Relaxed structures: amorphous Ge16Te60Se24

A learned potential made each cell by melting and quenching, and DFT then relaxed it at 0 K.

A cell of the glass, with its volume free (16 Ge, 24 Se and 60 Te atoms), relaxed in r2SCAN+rVV10:
100
Lattice="15.2337 0 0 0 15.2337 0 0 0 15.2337" pbc="T T T"
Te 9.114 5.116 0.165
Te 1.067 0.776 0.904
Te 3.613 12.31 0.994
Te 2.467 7.075 1.329
Ge 10.264 3.132 1.452
Te 9.185 8.78 1.746
Se 5.233 0.725 1.76
Se 12.613 3.479 1.819
Te 6.836 4.311 1.831
Te 9.915 13.613 1.787
Ge 3.184 14.768 1.81
Te 14.82 13.936 2.062
Te 12.727 10.825 2.679
Se 14.663 7.277 3.098
Te 6.587 6.768 3.197
Te 8.698 11.477 3.226
Te 0.777 3.63 3.387
Te 10.736 7.077 3.396
Ge 3.014 12.073 3.5
Te 8.793 2.777 3.617
Se 1.07 10.789 3.907
Ge 12.839 8.572 4.003
Ge 12.617 2.839 4.113
Se 2.558 14.359 4.074
Se 14.715 1.909 4.726
Ge 14.746 5.527 4.688
Te 12.894 12.619 4.823
Te 10.886 1.178 4.9
Te 2.17 8.504 4.937
Te 3.832 4.386 4.972
Se 4.789 11.469 4.967
Te 7.325 9.388 5.219
Se 12.524 4.944 5.34
Te 8.239 13.543 5.291
Te 5.856 15.015 5.381
Te 6.258 5.635 5.674
Ge 3.243 10.33 6.431
Te 9.243 7.817 6.48
Te 13.364 8.918 6.532
Te 6.922 2.029 6.617
Te 11.597 11.008 6.647
Te 1.085 11.749 6.725
Te 2.815 6.26 6.803
Se 0.304 5.722 6.926
Te 7.587 11.635 7.241
Se 1.022 0.062 7.306
Te 13.764 14.576 7.923
Te 8.874 0.556 8.094
Te 3.671 2.57 8.395
Se 4.384 9.657 8.387
Te 11.263 3.033 8.687
Se 5.849 5.723 8.991
Te 8.131 8.558 8.97
Te 4.588 13.545 9.089
Se 10.995 14.004 9.056
Ge 1.492 1.41 9.161
Se 14.973 3.019 9.154
Se 1.668 12.317 9.25
Ge 13.213 1.443 9.344
Te 7.353 13.767 9.464
Te 7.806 4.279 9.726
Te 0.812 8.335 9.685
Ge 2.58 10.226 9.909
Te 9.883 6.189 10.103
Te 9.978 10.338 10.052
Te 5.112 2.242 10.708
Te 4.967 7.259 10.998
Ge 4.002 15.131 11.099
Te 11.881 8.702 11.176
Se 1.646 0.281 11.252
Te 11.421 4.105 11.297
Ge 13.63 12.358 11.294
Ge 11.114 14.677 11.31
Te 2.1 6.383 11.358
Se 9.124 0.696 11.728
Se 13.035 0.845 11.652
Te 15.017 4.462 12.03
Se 3.385 11.115 11.962
Se 11.436 12.712 12.584
Te 8.009 7.635 12.658
Se 14.556 10.554 12.727
Te 4.387 4.786 12.955
Ge 10.506 7.984 13.315
Te 4.903 14.103 13.336
Te 4.242 9.17 13.531
Te 0.082 12.86 13.471
Se 11.445 5.869 13.884
Se 7.03 2.357 14.039
Te 6.917 9.884 13.991
Ge 8.733 0.646 14.072
Te 3.03 2.699 14.31
Te 14.023 7.518 14.648
Ge 5.072 1.146 14.657
Te 15.168 5.029 14.692
Te 8.053 13.535 14.959
Te 1.179 9.01 15.106
Te 10.932 9.858 15.104
Te 13.145 13.537 15.102
Se 10.726 1.327 15.154
Te 4.778 6.528 15.158

A cell of the glass, with its volume free (16 Ge, 24 Se and 60 Te atoms), relaxed in r2SCAN+rVV10:
100
Lattice="15.1601 0 0 0 15.1601 0 0 0 15.1601" pbc="T T T"
Te 14.183 3.438 0.214
Te 7.779 7.628 0.251
Te 6.017 11.476 0.376
Se 10.597 8.684 0.805
Te 14.948 12.819 0.799
Te 7.179 3.826 0.998
Te 3.369 11.651 1.399
Te 12.763 14.455 1.386
Se 11.058 4.921 1.532
Te 9.837 11.862 1.694
Se 3.14 4.283 1.764
Ge 6.702 9.428 1.807
Se 10.384 1.65 1.965
Te 14.237 1.494 2.16
Se 7.026 14.993 2.24
Te 3.087 0.206 2.281
Te 14.177 10.626 2.373
Te 4.395 8.386 2.509
Ge 8.074 1.955 2.574
Te 14.445 6.989 2.593
Ge 5.333 4.581 2.68
Ge 3.084 2.53 3.405
Ge 12.192 5.816 3.385
Te 11.912 11.743 3.549
Se 5.668 6.62 3.86
Te 8.056 10.217 3.927
Ge 10.761 2.278 4.227
Se 11.127 7.742 4.28
Se 5.162 3.009 4.492
Te 3.941 12.051 4.614
Te 9.791 13.977 4.647
Ge 2.575 14.256 4.567
Se 8.488 2.711 4.817
Se 0.204 14.148 4.751
Se 12.407 3.934 4.852
Te 1.755 8.893 4.993
Te 1.164 2.847 5.161
Te 1.819 5.525 5.213
Se 11.646 0.456 5.473
Te 6.028 9.543 5.801
Te 14.63 7.644 5.973
Se 13.202 9.841 6.002
Te 5.816 13.778 6.067
Se 8.28 6.108 6.228
Ge 10.346 7.208 6.474
Te 3.652 0.321 6.619
Te 9.121 13.04 7.112
Ge 0.099 13.782 7.095
Ge 7.55 8.106 7.406
Te 3.425 5.87 7.543
Te 2.897 8.614 7.521
Se 9.684 9.258 7.461
Se 13.025 13.134 7.616
Te 7.78 0.383 7.731
Ge 14.149 11.018 7.833
Se 1.256 11.816 7.796
Te 10.673 3.583 7.915
Te 13.589 1.758 8.109
Te 6.8 3.523 8.22
Te 11.916 6.02 8.203
Se 0.716 0.558 8.321
Se 5.092 11.571 8.939
Te 6.643 7.116 9.675
Se 8.954 3.473 9.782
Te 1.109 4.112 9.763
Te 12.043 0.417 9.95
Te 5.017 2.389 9.995
Te 13.504 9.641 9.95
Te 7.511 14.589 10.314
Ge 5.095 13.517 10.391
Te 11.339 11.252 10.45
Te 3.111 9.218 10.883
Te 2.942 15.075 10.917
Te 0.172 6.381 10.99
Ge 5.48 10.448 11.029
Te 3.884 4.629 11.281
Te 7.693 9.181 11.316
Te 11.672 2.671 11.509
Te 0.313 2.131 11.64
Te 10.955 8.13 11.81
Te 1.165 11.597 12.123
Se 14.596 13.578 12.101
Te 6.275 5.506 12.489
Se 5.399 12.354 12.463
Ge 12.459 12.594 12.45
Te 2.272 7.176 12.629
Se 10.791 14.237 13.022
Te 10.356 5.715 13.076
Te 8.673 11.389 13.469
Te 3.207 14.779 13.629
Te 12.227 1.099 13.822
Ge 10.683 9.847 13.844
Te 1.398 3.251 13.885
Se 12.749 10.998 14.174
Te 5.046 1.585 14.339
Te 1.705 10.447 14.599
Te 5.103 6.841 14.753
Te 7.279 0.068 14.88
Te 14.151 6.92 14.949
Ge 11.569 6.639 15.152

A cell of the glass, with its volume free (16 Ge, 24 Se and 60 Te atoms), relaxed in r2SCAN+rVV10:
100
Lattice="15.0267 0 0 0 15.0267 0 0 0 15.0267" pbc="T T T"
Se 13.945 10.473 0.047
Te 1.81 0.549 0.172
Se 3.046 9.877 0.495
Te 12.887 0.995 0.591
Te 10.3 2.618 0.772
Te 6.728 11.969 0.804
Te 3.853 13.884 0.939
Ge 2.115 11.975 1.107
Te 0.85 4.414 1.209
Te 11.021 13.054 1.365
Se 4.661 3.313 1.714
Te 12.944 7.703 2.125
Te 9.774 9.132 2.419
Se 7.465 6.073 2.679
Se 3.668 6.961 2.7
Te 7.024 9.961 2.685
Te 0.697 0.756 2.761
Te 13.163 12.193 2.881
Ge 5.263 5.211 3.035
Te 11.529 5.582 3.105
Te 6.615 14.738 3.1
Te 13.392 3.526 3.382
Te 10.25 1.971 3.53
Se 1.62 11.855 3.462
Te 1.82 5.562 3.738
Te 1.37 9.339 3.799
Se 2.923 1.6 3.866
Te 7.597 1.999 4.29
Te 13.764 8.938 4.476
Te 12.52 14.346 4.487
Ge 7.438 6.016 5.109
Te 8.981 12.175 5.064
Te 5.341 13.293 5.079
Se 5.365 4.838 5.392
Se 10.489 8.446 5.715
Te 15.025 14.452 5.744
Te 3.49 0.218 5.864
Ge 13.337 3.426 6.021
Te 7.458 8.474 6.123
Te 4.671 9.051 6.063
Te 9.376 4.566 6.155
Ge 10.526 10.629 6.527
Se 0.58 3.093 6.695
Te 2.055 6.934 6.669
Se 9.16 14.1 6.744
Se 12.882 11.226 6.786
Se 13.024 5.63 6.9
Te 11.662 1.66 6.997
Te 1.771 11.592 7.317
Ge 0.266 5.32 7.549
Ge 13.552 15.006 7.867
Te 6.251 1.912 8.549
Te 3.797 3.077 8.45
Te 3.771 10.025 8.517
Te 8.178 4.716 8.624
Ge 8.741 12.879 8.718
Se 9.596 10.673 8.751
Te 12.802 12.7 8.837
Te 4.393 5.76 8.922
Te 9.756 7.069 9.045
Te 13.026 8.277 8.958
Se 6.366 12.737 8.972
Te 2.634 13.492 9.194
Ge 2.109 7.834 9.497
Te 14.967 1.33 9.639
Se 0.647 5.441 9.951
Se 6.384 8.965 10.052
Se 9.645 14.405 10.302
Te 0.055 9.42 10.399
Se 12.136 4.379 10.534
Ge 13.501 6.295 10.591
Ge 6.34 11.272 10.83
Te 0.633 14.104 11.079
Te 5.945 5.306 11.265
Te 6.429 1.281 11.506
Te 2.333 2.829 11.453
Te 3.799 0.451 11.737
Te 9.515 7.347 11.723
Ge 5.281 7.756 11.825
Se 2.919 7.977 11.847
Se 8.289 11.059 12.156
Te 4.202 11.758 12.204
Ge 9.634 13.03 12.248
Ge 10.885 5.224 12.376
Se 11.864 12.109 12.396
Se 9.389 3.411 12.775
Te 13.337 1.132 12.879
Te 13.773 7.434 12.918
Te 0.185 3.277 13.271
Te 9.483 14.88 14.105
Se 12.431 5.567 14.166
Te 6.175 8.202 14.212
Te 6.782 0.068 14.282
Te 2.228 5.752 14.333
Ge 5.052 10.553 14.374
Te 4.819 4.393 14.452
Ge 11.74 11.219 14.596
Te 10.032 9.273 14.715
Te 0.078 12.908 14.728
Te 8.156 4.428 14.777

A cell of the glass, with its volume free (16 Ge, 24 Se and 60 Te atoms), relaxed in r2SCAN+rVV10:
100
Lattice="15.2622 0 0 0 15.2622 0 0 0 15.2622" pbc="T T T"
Ge 9.852 5.21 0.195
Te 14.547 7.472 0.276
Te 4.013 5.274 0.495
Te 5.867 3.164 0.641
Te 1.935 8.107 0.551
Te 1.219 14.795 0.766
Te 0.044 3.742 0.905
Se 8.187 6.542 1.249
Te 13.448 9.813 1.187
Se 5.296 14.446 1.734
Te 2.736 11.346 1.936
Ge 9.472 13.927 1.86
Se 10.701 4.035 2.084
Te 7.655 12.014 2.255
Se 11.663 13.106 2.328
Te 9.41 9.88 2.48
Te 4.558 6.796 2.71
Te 14.238 2.429 3.036
Se 9.179 0.611 3.184
Ge 9.125 5.444 3.166
Ge 3.826 13.297 3.266
Ge 13.595 8.881 3.61
Te 1.703 14.879 3.58
Te 3.225 2.565 3.788
Ge 10.853 11.469 3.936
Te 12.944 6.409 4.068
Se 7.53 4.078 4.306
Ge 3.468 5.114 4.396
Se 0.598 8.762 4.411
Te 1.193 11.227 4.358
Te 6.945 8.038 4.502
Ge 0.872 3.21 4.682
Se 1.141 5.588 4.746
Te 10.371 7.156 4.714
Te 6.163 0.243 4.891
Se 12.602 10.437 5.14
Te 5.29 12.618 5.344
Ge 10.117 15.125 5.254
Se 12.371 0.671 5.573
Ge 6.744 5.783 5.817
Te 9.542 12.666 5.833
Te 3.734 10.141 6.125
Se 4.514 5.403 6.506
Se 2.314 14.41 6.503
Te 8.015 9.32 6.73
Ge 4.518 0.101 6.873
Te 15.122 2.566 7.013
Se 11.672 4.306 7.022
Te 8.957 1.069 7.228
Te 14.2 13.255 7.312
Ge 11.412 1.947 7.378
Ge 1.645 0.956 7.963
Te 8.089 5.794 8.014
Te 14.426 7.149 8.015
Se 3.767 2.024 8.13
Te 1.881 6.875 8.093
Te 5.634 9.362 8.138
Te 0.083 10.923 8.388
Se 5.64 13.955 8.447
Te 6.933 3.393 8.715
Te 2.787 11.439 8.65
Te 12.141 13.686 9.05
Ge 12.141 4.193 9.351
Se 12.629 1.848 9.451
Te 10.29 8.578 9.722
Se 0.872 15.124 9.926
Se 13.798 5.779 10.078
Te 4.844 4.621 10.224
Te 12.375 10.233 10.222
Te 2.494 8.401 10.338
Te 5.549 0.34 10.443
Se 10.188 4.711 10.678
Te 0.581 3.192 11.093
Te 5.62 11.601 11.495
Te 3.15 12.704 11.533
Te 13.512 14.027 11.457
Te 7.357 13.958 11.612
Se 9.971 0.946 11.759
Te 8.44 8.609 11.865
Te 13.94 8.63 11.928
Te 3.145 6.415 12.203
Te 1.671 0.906 12.3
Te 6.606 4.886 12.308
Ge 10.421 3.181 12.471
Te 11.534 12.757 12.91
Te 0.808 5.15 12.984
Te 15.012 10.807 13.278
Se 5.34 2.873 13.444
Te 12.684 3.53 13.73
Te 2.346 9.972 13.66
Ge 10.738 15.091 13.714
Te 10.075 8.793 14.026
Se 8.77 3.532 14.153
Se 11.354 6.558 14.168
Te 6.493 11.345 14.39
Te 5.529 8.877 14.842
Te 12.639 1.072 15
Te 4.332 13.194 14.951
Se 8.76 14.679 14.997
Te 2.095 1.988 15.231

A cell of the glass, with its volume free (16 Ge, 24 Se and 60 Te atoms), relaxed in r2SCAN+rVV10:
100
Lattice="15.111 0 0 0 15.111 0 0 0 15.111" pbc="T T T"
Se 8.93 5.365 0.03
Se 11.219 13.07 0.178
Te 11.545 2.095 0.294
Te 5.127 12.46 0.312
Ge 4.279 3.181 0.509
Te 9.25 10.44 0.585
Te 0.037 0.155 0.763
Se 6.467 2.239 0.778
Ge 6.932 4.608 0.989
Te 15.087 8.523 1.028
Te 9.424 1.198 1.775
Te 7.508 8.657 1.757
Te 0.179 12.683 1.807
Te 3.579 7.289 2.398
Se 3.182 3.316 2.6
Te 10.424 13.888 2.632
Te 3.526 14.665 2.575
Te 15.095 5.037 2.808
Te 13.72 1.151 2.904
Te 10.841 4.369 2.953
Se 6.86 5.025 3.332
Te 12.694 6.384 3.275
Te 11.506 10.77 3.311
Ge 4.49 5.095 3.538
Te 0.332 9.58 3.521
Te 5.855 0.532 3.568
Se 7.451 11.775 3.671
Te 10.093 8.685 4.422
Te 2.405 8.07 4.803
Te 15.035 14.729 4.822
Te 2.388 0.785 4.868
Te 4.428 11.614 5.016
Ge 8.011 10.032 5.23
Te 0.959 5.493 5.295
Ge 10.719 3.504 5.439
Se 6.2 8.449 5.374
Se 9.725 14.67 5.532
Ge 7.808 13.168 5.64
Te 12.6 11.875 5.654
Te 8.639 1.941 5.933
Se 12.808 2.479 5.877
Te 3.993 4.76 6.085
Te 5.335 14.149 6.096
Te 1.958 11.925 6.219
Te 13.295 9.435 6.725
Se 8.438 11.398 7.127
Te 10.213 5.411 7.221
Te 6.548 4.454 7.283
Se 5.554 1.622 7.456
Te 0.965 3.11 7.745
Te 6.423 7.302 7.652
Ge 13.508 3.488 7.931
Te 12.783 6.018 8.04
Te 1.231 8.092 8.142
Te 9.34 8.417 8.435
Te 2.297 10.612 8.638
Se 11.557 0.423 8.847
Te 0.712 0.366 8.993
Te 3.194 14.28 9.036
Te 11.961 9.372 9.11
Se 7.741 14.118 9.226
Te 14.434 12.688 9.319
Ge 6.369 0.951 9.573
Te 3.121 6.442 9.605
Te 5.581 10.205 9.662
Te 12.101 2.624 9.939
Se 7.84 2.588 10.368
Ge 12.464 14.002 10.431
Te 8.136 9.795 10.628
Se 10.753 12.362 10.604
Se 4.51 4.021 10.829
Se 4.52 0.212 10.961
Te 14.736 10.454 11.1
Te 4.01 8.487 11.215
Te 7.897 5.921 11.301
Te 14.429 6.958 11.295
Ge 8.943 13.765 11.271
Se 0.732 3.148 11.554
Te 11.806 6.195 11.742
Ge 6.619 3.696 12.253
Se 9.57 0.613 12.5
Ge 2.849 3.713 12.463
Te 13.569 15.086 12.544
Se 7.898 12.301 12.829
Ge 0.137 5.052 12.857
Te 1.606 13.527 12.93
Te 3.893 12.003 12.977
Te 13.263 11.072 13.296
Se 2.28 5.729 13.638
Ge 8.113 7.07 13.578
Te 10.203 8.769 13.649
Se 3.151 1.912 14.02
Ge 11.375 15.033 13.957
Te 7.067 14.136 14.446
Te 12.15 6.455 14.501
Te 6.117 8.518 14.481
Ge 0.393 11.777 14.476
Se 13.851 4.396 14.639
Te 2.018 9.739 14.663
Se 4.951 5.406 15.006

A cell of the glass, with its volume free (16 Ge, 24 Se and 60 Te atoms), relaxed in r2SCAN+rVV10:
100
Lattice="15.1482 0 0 0 15.1482 0 0 0 15.1482" pbc="T T T"
Te 5.803 1.687 0.027
Ge 0.023 0.908 0.209
Te 14.454 8.999 0.349
Te 8.474 1.031 0.602
Te 1.594 4.683 0.626
Te 6.334 9.389 0.568
Te 11.709 10.001 0.76
Te 14.764 12.247 0.903
Te 7.796 13.538 0.896
Te 3.69 13.516 1.116
Te 2.216 2.036 1.165
Ge 10.812 7.68 1.529
Te 3.866 10.824 1.467
Se 12.77 6.377 1.834
Te 5.626 4.977 1.994
Se 14.755 14.599 2.056
Se 9.849 3.712 2.465
Te 13.953 3.037 2.886
Te 1.68 6.75 2.961
Te 0.976 10.737 3.063
Ge 11.94 4.601 3.179
Se 9.315 7.69 3.405
Ge 4.109 6.169 3.713
Te 10.303 11.633 3.696
Te 6.645 14.042 4.21
Te 3.793 1.585 4.281
Te 7.569 11.485 4.316
Te 5.08 8.569 4.372
Te 10.816 0.483 4.563
Te 1.838 12.942 4.594
Te 12.667 9.442 4.86
Se 6.107 2.207 5.125
Ge 10.882 7.511 5.182
Te 2.043 8.666 5.248
Te 0.105 0.892 5.365
Te 15.099 3.635 5.513
Se 11.706 5.28 5.457
Te 11.62 13.195 5.595
Se 3.526 5.015 5.703
Se 7.417 5.655 5.838
Te 14.548 7.537 5.796
Ge 5.633 4.218 6.375
Ge 6.366 7.687 6.522
Te 2.588 0.44 6.565
Te 9.297 1.432 6.638
Te 0.429 11.756 6.691
Ge 7.395 14.727 6.669
Te 8.297 9.371 7.062
Se 4.57 11.503 7.088
Se 10.014 7.564 7.403
Se 8.065 12.804 7.979
Se 5.491 0.09 8.097
Se 4.712 7.56 8.246
Te 14.228 14.641 8.19
Ge 2.509 11.575 8.293
Te 0.316 3.621 8.47
Te 14.027 7.492 8.535
Ge 5.783 12.918 8.586
Se 5.528 3.66 8.678
Te 11.258 11.094 9.023
Te 13.133 1.972 9.069
Te 8.961 3.733 9.339
Te 14.468 10.094 9.444
Se 2.323 13.656 9.478
Te 11.453 4.842 9.601
Ge 5.654 5.873 9.635
Te 2.107 9.576 9.846
Te 10.62 0.188 10.098
Te 2.044 2.094 10.067
Te 8.132 6.401 10.21
Se 14.18 13.381 10.504
Ge 11.833 13.075 10.7
Se 5.536 12.097 10.831
Te 10.569 9.237 10.999
Te 7.82 9.358 11.123
Se 7.15 1.577 11.445
Se 4.147 5.963 11.453
Ge 3.476 13.129 11.474
Te 0.973 3.406 12.187
Te 11.1 5.94 12.22
Te 13.589 2.215 12.262
Te 13.908 6.24 12.287
Se 3.669 0.12 12.482
Te 9.713 0.801 12.748
Te 14.293 8.925 12.731
Ge 6.037 0.217 12.932
Se 2.292 11.548 12.855
Te 5.216 3.994 13.103
Te 11.409 12.181 13.112
Te 5.613 8.197 13.221
Te 7.075 12.981 13.425
Se 0.422 14.772 13.403
Te 11.872 14.699 14.167
Se 3.441 7.561 14.535
Ge 1.711 13.118 14.554
Se 13.528 2.551 14.927
Te 9.109 6.816 14.898
Te 8.851 10.22 14.873
Te 10.181 4.214 15.102
Ge 4.057 5.335 15.064
